Relaxed surfaces of Ti5N2 (C2/c)

Miller indices refer to the conventional cell with roughly a = 13.3 Å, b = 5.0 Å, c = 5.8 Å, beta = 104.3°. A slab's termination, or an adsorbate's site, needn't be the most stable one. Unless it was free, the lattice is the bulk crystal's, which may come from another functional.

A (100) slab (16 N and 40 Ti atoms), relaxed in r2SCAN:
56
Lattice="5.7289 0 0 0 9.9736 0 0 0 27.5635" pbc="T T F"
Ti 1.364 4.83 7.618
Ti 4.229 5.144 7.618
Ti 2.493 2.317 8.631
Ti 5.357 7.656 8.631
Ti 5.289 2.833 8.694
Ti 2.424 7.14 8.694
N 4.1 1.209 9.17
N 1.235 8.764 9.17
N 1.269 3.765 9.315
N 4.134 6.208 9.315
Ti 0.076 0.308 9.968
Ti 2.94 9.665 9.968
Ti 2.977 4.674 10.059
Ti 0.113 5.3 10.059
Ti 4.023 2.19 11.136
Ti 1.162 2.8 11.141
Ti 4.027 7.174 11.141
Ti 1.158 7.784 11.136
N 5.723 1.268 11.843
N 2.859 8.706 11.843
N 2.868 3.696 11.909
N 0.003 6.277 11.909
Ti 1.678 0.283 12.452
Ti 4.58 4.685 12.499
Ti 1.716 5.289 12.499
Ti 4.542 9.69 12.452
Ti 5.556 2.13 13.782
Ti 2.692 2.805 13.782
Ti 5.556 7.169 13.782
Ti 2.692 7.844 13.782
Ti 3.706 0.283 15.111
Ti 0.803 4.685 15.065
Ti 3.667 5.289 15.065
Ti 0.841 9.69 15.111
N 5.389 1.268 15.721
N 2.516 3.696 15.654
N 5.38 6.277 15.654
N 2.525 8.706 15.721
Ti 1.361 2.19 16.428
Ti 4.221 2.8 16.423
Ti 1.357 7.174 16.423
Ti 4.225 7.784 16.428
Ti 2.406 4.674 17.504
Ti 5.27 5.3 17.504
Ti 5.308 0.308 17.595
Ti 2.443 9.665 17.595
N 4.114 3.765 18.249
N 1.25 6.208 18.249
N 1.284 1.209 18.393
N 4.148 8.764 18.393
Ti 2.891 2.317 18.933
Ti 0.095 2.833 18.869
Ti 2.959 7.14 18.869
Ti 0.026 7.656 18.933
Ti 4.019 4.83 19.945
Ti 1.155 5.144 19.945

A (100) slab (8 N and 20 Ti atoms), relaxed in r2SCAN with the first 12 atoms held:
28
Lattice="4.9868 0 0 0 5.7289 0 0 0 26.257" pbc="T T F"
Ti 2.167 1.153 11.129
Ti 2.82 4.017 11.129
N 3.702 0.002 11.868
N 1.285 2.866 11.868
Ti 4.693 1.697 12.475
Ti 0.294 4.561 12.475
Ti 2.141 2.692 13.782
Ti 2.846 5.556 13.782
Ti 0.294 0.822 15.088
Ti 4.693 3.687 15.088
N 1.285 2.518 15.695
N 3.702 5.382 15.695
Ti 0.238 1.358 7.559
Ti 4.749 4.223 7.559
Ti 2.809 2.444 8.622
Ti 2.177 5.308 8.622
N 1.242 1.263 9.273
N 3.745 4.127 9.273
Ti 4.664 0.098 9.994
Ti 0.323 2.962 9.994
Ti 2.835 1.406 16.39
Ti 2.152 4.27 16.39
Ti 0.382 2.385 17.57
Ti 4.605 5.249 17.57
N 3.795 1.293 18.358
N 1.192 4.158 18.358
Ti 2.182 0.176 18.761
Ti 2.804 3.04 18.761

A (510) slab (20 N and 50 Ti atoms), relaxed in r2SCAN:
70
Lattice="5.7289 0 0 -1.6049 14.0283 0 0 0 26.1384" pbc="T T F"
N 1.391 1.688 8.289
Ti 0.513 3.463 8.342
N 4.482 4.09 8.298
Ti 2.12 9.004 8.44
N 3.811 10.152 8.372
Ti 5.35 0.676 8.482
Ti 2.758 11.879 8.524
Ti 1.066 6.331 8.552
Ti 2.472 0.053 8.742
Ti 3.175 2.723 8.69
Ti -0.759 8.513 8.679
Ti 3.856 5.817 8.757
Ti -0.186 11.244 8.79
N 0.937 7.941 9.691
N 2.595 13.549 9.661
Ti 1.154 1.856 10.571
Ti 2.007 4.608 10.599
Ti 3.697 10.166 10.606
Ti -1.384 13.001 10.586
Ti 2.64 7.418 10.747
Ti 4.972 4.021 10.801
N 3.787 5.699 10.785
N -0.283 11.283 10.824
Ti 0.833 9.566 10.925
Ti 1.457 12.378 10.907
Ti 3.985 1.122 10.965
Ti -0.225 6.862 11.029
N 0.903 3.45 11.916
N 2.553 9.111 11.971
Ti 2.034 0.145 12.911
Ti 3.691 5.693 12.873
Ti 4.282 8.552 12.916
Ti -0.514 11.407 12.869
N 3.767 1.272 13.024
Ti 2.627 2.975 12.964
N -0.334 6.824 13.114
Ti 0.806 5.121 13.175
Ti 1.399 7.951 13.227
Ti 3.276 13.573 13.222
Ti -0.257 2.404 13.265
Ti 2.343 10.718 13.27
N 2.531 4.646 14.223
N -0.724 13.013 14.168
Ti 3.658 1.234 15.11
Ti -0.551 6.975 15.173
Ti 0.372 9.747 15.231
Ti 0.996 12.559 15.213
Ti 4.191 4.076 15.337
N 2.111 10.842 15.315
Ti 0.793 0.678 15.391
N 5.375 2.398 15.353
Ti 1.427 3.488 15.54
Ti 3.86 11.959 15.532
Ti 2.279 6.24 15.568
Ti 3.213 9.124 15.553
N 2.497 0.156 16.447
N -0.767 8.576 16.478
Ti 2.015 10.881 17.348
Ti 5.306 2.28 17.382
Ti 0.258 5.374 17.448
Ti 0.962 8.044 17.396
Ti 2.588 13.612 17.459
Ti 2.368 1.766 17.586
Ti -0.93 10.246 17.614
Ti 3.812 7.421 17.657
Ti -0.292 13.121 17.698
N 4.681 4.006 17.84
Ti 2.921 4.634 17.796
N 2.042 6.409 17.849
N 3.746 11.973 17.767

A (112) slab (20 N and 50 Ti atoms), relaxed in r2SCAN:
70
Lattice="7.0824 0 0 -2.2131 11.2869 0 0 0 26.179" pbc="T T F"
N 1.496 4.368 8.041
N 1.464 0.594 8.28
N 4.835 5.185 8.345
Ti 6.539 0.94 8.391
Ti 2.855 5.584 8.427
Ti 0.877 7.779 8.396
Ti -1 9.907 8.527
Ti 1.763 2.561 8.621
Ti 4.57 3.162 8.553
Ti 3.527 0.402 8.731
Ti -0.247 4.853 8.731
Ti 5.226 7.166 8.722
Ti 3.226 9.293 8.819
N 5.047 1.514 9.611
N -0.48 8.369 9.714
Ti 1.318 0.591 10.527
Ti 6.452 2.681 10.649
Ti 4.763 5.096 10.599
Ti 1.003 9.534 10.619
N -0.221 4.687 10.75
Ti -0.013 6.739 10.849
Ti 2.807 7.215 10.751
N 3.095 9.254 10.823
Ti 1.854 4.488 10.946
Ti 3.42 11.284 10.887
Ti 3.672 2.086 11.049
Ti 5.138 8.911 11.028
N -0.048 1.159 11.956
N 3.303 5.613 11.953
Ti -0.423 4.666 12.804
Ti 1.443 2.293 12.885
Ti 3.012 9.168 12.886
Ti 4.708 6.756 13.001
Ti 3.243 0.004 13.068
N 3.51 2.043 13.098
N 5.065 8.782 13.081
Ti -1.751 10.82 13.111
Ti 3.866 4.069 13.178
Ti 5.563 1.656 13.293
Ti 0.049 8.532 13.294
Ti 1.915 6.159 13.375
N 5.271 5.212 14.226
N 1.54 9.666 14.223
Ti 4.902 8.739 15.13
Ti 3.436 1.913 15.151
Ti -0.362 6.336 15.233
Ti 1.505 4.085 15.33
Ti 2.941 10.827 15.292
N 5.48 1.57 15.356
Ti 5.768 3.609 15.428
N 1.713 6.138 15.429
Ti 2.123 8.143 15.53
Ti 0.489 1.291 15.56
Ti 3.811 5.729 15.58
Ti 0.174 10.233 15.652
N 1.972 2.456 16.465
N 3.527 9.31 16.568
Ti 5.348 1.532 17.36
Ti 1.739 5.971 17.448
Ti -2.035 10.422 17.448
Ti 3.348 3.658 17.457
Ti 4.004 7.663 17.626
Ti -0.271 8.264 17.558
Ti 2.492 0.917 17.652
Ti 0.616 3.045 17.783
Ti 5.719 5.24 17.752
N 3.74 5.64 17.834
Ti 2.036 9.885 17.788
N 0.028 10.23 17.899
N -0.004 6.456 18.138

A (11-1) slab (12 N and 30 Ti atoms), relaxed in r2SCAN:
42
Lattice="7.0824 0 0 3.0538 6.9543 0 0 0 25.4286" pbc="T T F"
Ti 7.207 3.062 7.533
Ti 4.886 1.345 7.752
Ti 2.072 0.965 8.329
Ti 2.871 6.144 8.435
N 4.884 5.879 8.49
N 3.45 2.476 8.564
Ti 4.881 3.89 8.973
Ti 6.953 5.796 8.952
N 5.388 0.238 9.317
N 6.929 3.749 9.348
Ti 1.964 3.574 9.545
Ti 6.796 1.716 9.785
Ti 3.99 1.416 10.358
Ti 4.7 6.25 10.609
Ti 8.947 6.235 11.084
Ti 6.617 4.133 11.354
Ti 3.808 3.845 11.972
Ti 1.568 1.992 12.072
N 3.636 1.814 12.329
N 5.194 5.32 12.365
Ti 5.694 1.678 12.701
Ti 6.655 6.737 12.728
N 7.156 3.095 13.064
N 8.714 6.601 13.1
Ti 3.699 6.423 13.357
Ti 8.541 4.57 13.456
Ti 5.732 4.282 14.075
Ti 3.402 2.18 14.344
Ti 7.649 2.165 14.819
Ti 5.306 0.045 15.07
Ti 5.553 6.699 15.644
Ti 3.303 4.841 15.884
N 3.907 1.223 16.111
N 5.42 4.666 16.081
Ti 5.397 2.619 16.477
Ti 7.468 4.525 16.456
N 7.465 2.536 16.938
N 8.899 5.939 16.864
Ti 2.395 2.271 16.993
Ti 7.223 0.496 17.1
Ti 4.409 0.116 17.677
Ti 5.142 5.353 17.896

A (21-1) slab (24 N and 60 Ti atoms), relaxed in r2SCAN:
84
Lattice="7.5953 0 0 -1.3741 13.9569 0 0 0 24.0164" pbc="T T F"
Ti 4.682 3.785 7.54
N 1.648 10.138 7.514
N 2.907 12.924 7.473
Ti 5.917 6.58 7.552
Ti 3.512 0.874 7.718
Ti -0.366 9.484 7.678
Ti 0.96 12.134 7.652
N -0.882 12.971 7.71
Ti 3.496 10.997 7.792
Ti 4.836 13.666 7.828
N 5.32 10.106 7.879
Ti -0.085 2.631 8.026
Ti 1.081 5.339 8.046
Ti 2.211 8.233 8.036
Ti 1.119 0.308 9.095
Ti 6.082 11.57 9.061
Ti 2.582 3.17 9.213
Ti 3.739 5.887 9.249
Ti 4.876 8.685 9.19
N 1.849 6.682 9.31
N 0.64 3.913 9.376
N 4.474 3.909 9.469
N 5.612 6.717 9.468
Ti 5.201 1.902 9.632
Ti 6.336 4.726 9.617
Ti -0.06 7.458 9.556
Ti 1.48 10.366 9.697
Ti 2.716 13.029 9.7
Ti 0.243 2.457 10.839
Ti 1.342 5.27 10.815
Ti 2.497 7.974 10.828
Ti 5.275 13.589 10.987
N 4.783 0.452 11.094
Ti 4.033 10.91 11.06
N 5.969 11.62 11.136
N 0.934 0.5 11.152
N 2.118 11.62 11.18
Ti 2.872 1.206 11.258
Ti 0.252 12.473 11.274
Ti 6.644 9.649 11.392
Ti 4.246 4.086 11.453
Ti 5.46 6.8 11.477
Ti 2.855 12.995 12.539
Ti 5.443 1.752 12.564
Ti 1.671 10.146 12.625
Ti 0.468 7.322 12.743
Ti 6.817 4.632 12.759
N 6.197 8.175 12.837
N 1.16 5.338 12.864
N 4.907 5.386 12.922
N 2.346 8.175 12.88
Ti 3.04 6.206 13.029
Ti 4.282 8.884 12.957
Ti 0.751 0.568 13.202
Ti 1.851 3.381 13.177
Ti 5.818 11.82 13.188
Ti 5.599 6.765 14.317
Ti -0.761 9.428 14.319
Ti 3.353 1.112 14.4
Ti 4.488 3.936 14.384
N 5.215 1.928 14.547
Ti 0.78 12.337 14.46
N 2.703 13.078 14.548
N 1.454 1.925 14.64
N -1.129 13.113 14.707
Ti 7.107 2.668 14.804
Ti 3.439 11.11 14.826
Ti 4.576 13.907 14.768
Ti 0.975 5.53 14.922
Ti 2.233 8.225 14.956
Ti 1.013 0.498 15.971
Ti 2.179 3.207 15.991
Ti 6.105 11.562 15.981
N 2.995 9.688 16.138
Ti 3.479 6.129 16.188
Ti 4.819 8.798 16.224
Ti 6.177 4.964 16.298
N 1.602 6.824 16.306
Ti 1.086 10.311 16.338
Ti -0.24 7.661 16.365
Ti 5.007 2.052 16.476
N 5.408 6.871 16.544
N -0.929 9.656 16.502
Ti 2.398 13.215 16.465

A (31-1) slab (16 N and 40 Ti atoms), relaxed in r2SCAN:
56
Lattice="7.5953 0 0 1.4735 7.9007 0 0 0 26.6425" pbc="T T F"
Ti 7.766 1.456 7.51
Ti 8.07 6.735 8.016
Ti 3.796 4.99 8.116
N 0.801 3.114 8.319
N 4.55 3.13 8.316
Ti 6.461 3.826 8.431
Ti 2.694 2.292 8.636
Ti 5.262 1.274 8.934
N 3.471 0.404 8.986
N 7.193 0.387 9.081
Ti 3.079 7.63 9.083
Ti 1.401 4.683 9.486
Ti 5.627 6.406 9.686
Ti 7.835 2.019 10.153
Ti 4.457 3.646 10.432
Ti 8.206 7.209 10.775
Ti 3.283 1.038 11.014
Ti 3.243 6.013 11.372
Ti 7.034 4.472 11.547
N 1.317 5.332 11.462
N 5.166 5.294 11.45
Ti 2.019 3.422 12.016
Ti 5.82 1.855 12.15
N 7.744 2.573 12.109
N 3.905 2.597 12.166
Ti 5.782 6.875 12.589
Ti 0.858 0.696 12.757
Ti 4.592 4.248 13.186
Ti 1.202 5.837 13.457
Ti 3.463 1.488 13.885
Ti 7.608 3.21 14.053
Ti 6.096 0.33 14.493
N 1.89 7.488 14.476
N 5.645 7.512 14.533
Ti 3.775 6.663 14.626
Ti 6.356 5.613 15.096
N 4.478 4.753 15.18
N 8.224 4.791 15.192
Ti 2.551 4.072 15.271
Ti 1.039 1.147 15.628
Ti 5.184 2.876 15.868
Ti 1.338 6.439 16.211
Ti 4.082 0.165 16.489
Ti 7.763 3.679 16.956
Ti 4.393 5.402 17.156
N 4.723 1.798 17.562
Ti 2.715 2.455 17.56
Ti 6.654 0.911 17.708
N 0.85 1.78 17.657
Ti 3.101 7.793 18.006
Ti 6.929 6.26 18.211
N 4.993 6.971 18.323
N 8.84 6.955 18.326
Ti 1.998 5.095 18.527
Ti 5.319 3.35 18.627
Ti 4.15 0.729 19.132

A (310) slab (16 N and 40 Ti atoms), relaxed in r2SCAN:
56
Lattice="5.7289 0 0 -1.6049 9.8651 0 0 0 27.3585" pbc="T T F"
Ti 4.321 8.253 7.473
N -0.387 6.441 7.706
Ti 1.343 7.477 7.874
Ti 3.639 5.375 8.001
N 0.107 0.227 8.206
Ti 0.773 4.859 8.39
Ti 2.658 2.644 8.782
Ti -0.174 2.021 9.04
Ti 0.093 9.649 9.281
N 2.508 4.515 9.451
Ti 2.926 9.238 9.544
N 1.261 8.06 9.825
Ti -0.483 6.928 9.856
Ti 2.388 6.41 10.301
Ti 4.245 4.281 10.583
N -0.344 2.635 11.047
Ti 1.373 3.789 11.039
Ti 3.659 1.516 11.179
N 4.125 6.233 11.41
Ti 0.823 1.041 11.621
Ti 1.094 8.661 11.818
Ti 3.968 8.132 12.284
Ti 0.114 5.881 12.485
N 2.524 0.702 12.713
Ti 2.968 5.412 12.894
Ti -0.453 3.133 13.09
N 1.264 4.276 13.077
Ti 2.41 2.631 13.521
Ti 4.233 0.495 13.838
N 3.775 8.716 14.282
Ti -0.238 9.859 14.268
Ti 2.07 7.58 14.464
N 4.119 2.425 14.646
Ti -0.804 7.111 14.874
Ti 1.07 4.86 15.075
Ti 3.944 4.331 15.54
Ti 0.091 2.086 15.738
N 0.913 6.759 15.948
Ti 2.984 1.611 16.179
N 1.258 0.492 16.311
Ti 3.665 9.203 16.32
Ti 0.793 8.711 16.775
Ti 2.651 6.582 17.058
N 3.778 4.932 17.533
Ti -0.208 6.064 17.503
Ti 2.112 3.754 17.814
N 2.531 8.477 17.907
Ti 4.945 3.343 18.078
Ti 1.088 1.106 18.319
Ti 3.985 0.483 18.576
Ti 4.265 8.133 18.968
N 0.808 2.9 19.152
Ti 1.399 7.617 19.357
Ti 3.695 5.515 19.484
N -0.304 6.551 19.653
Ti 0.717 4.739 19.885
